Relaxed structures: amorphous In69Sn31 oxide

A learned potential made each cell by melting and quenching, and DFT then relaxed it at 0 K.

A cell of the glass, with its volume free (In26O63Sn12), relaxed in r2SCAN+rVV10:
101
Lattice="11.0078 0 0 0 11.0078 0 0 0 11.0078" pbc="T T T"
In 10.764 3.529 0.08
In 2.95 2.118 0.238
O 1.785 3.892 0.396
O 6.444 8.762 0.555
O 6.368 5.69 0.651
Sn 8.401 5.769 0.689
Sn 8.451 9.566 0.712
In 5.275 10.485 0.72
O 1.271 0.956 0.941
In 8.181 1.893 0.914
Sn 5.13 7.273 0.864
O 3.666 8.826 0.85
O 10.525 5.38 1.162
Sn 1.647 5.779 1.202
O 8.86 7.644 1.323
O 7.245 0.056 1.391
In 5.149 4.132 1.418
O 3.682 5.791 1.377
O 10.053 2.607 1.878
O 10.111 9.834 1.937
O 3.838 2.499 2.072
O 6.633 2.636 2.208
O 1.362 7.49 2.297
O 8.23 4.904 2.521
In 10.945 0.655 2.647
O 4.624 10.477 2.74
In 2.883 9.038 2.838
O 5.222 7.505 2.889
In 10.316 8.056 2.902
Sn 10.158 4.337 3.031
O 1.24 4.747 3.01
O 5.219 4.45 3.443
O 1.606 10.516 3.446
In 5.318 1.288 3.461
In 2.534 3.209 3.575
O 9.153 0.797 3.843
O 10.284 6.153 3.887
Sn 7.111 3.89 3.975
O 0.728 2.184 4.111
In 6.357 8.694 4.07
O 8.428 8.385 4.175
In 4.625 6.143 4.447
O 9.054 3.656 4.583
O 3.041 7.745 4.619
In 1.377 6.415 4.689
O 3.629 1.816 4.819
O 6.558 10.592 4.764
O 6.329 2.337 5.027
O 2.98 4.818 4.99
O 0.145 8.254 5.062
In 1.788 0.574 5.218
O 6.787 5.473 5.203
In 8.756 10.257 5.201
In 9.818 1.952 5.5
In 9.483 6.952 5.639
O 10.758 0.055 5.827
O 5.468 7.628 5.756
O 0.353 5.837 6.413
In 6.098 0.731 6.459
In 3.611 3.441 6.478
In 3.791 8.595 6.561
O 2.256 10.091 6.698
O 1.989 2.026 6.83
O 9.008 8.801 6.816
O 8.137 0.695 6.89
In 0.238 9.331 6.99
Sn 6.509 5.875 7.132
O 10.066 3.06 7.208
O 8.611 5.968 7.225
O 4.653 5.145 7.295
O 4.821 10.314 7.384
O 4.781 2.031 7.673
O 2.604 7.446 7.93
O 2.266 4.447 8.091
In 3.239 0.392 8.238
Sn 0.813 2.947 8.184
O 6.882 4.028 8.287
Sn 0.933 6.205 8.276
O 6.64 7.452 8.273
O 10.762 7.807 8.482
O 10.764 10.708 8.524
In 8.91 4.316 8.639
Sn 8.596 7.777 8.568
In 8.811 0.346 8.838
O 10.945 4.64 9.147
In 3.785 5.395 9.22
Sn 5.829 2.572 9.293
O 2.07 1.748 9.378
O 10.583 2.093 9.601
O 8.382 9.413 9.686
O 2.182 10.196 9.711
O 7.368 1.525 9.838
O 8.768 6.222 9.813
O 4.504 7.135 9.953
In 2.752 8.298 9.969
Sn 0.521 0.33 10.227
O 4.568 3.723 10.342
O 1.759 6.47 10.259
O 4.623 0.983 10.391
O 8.586 3.807 10.845
O 9.537 0.313 10.997
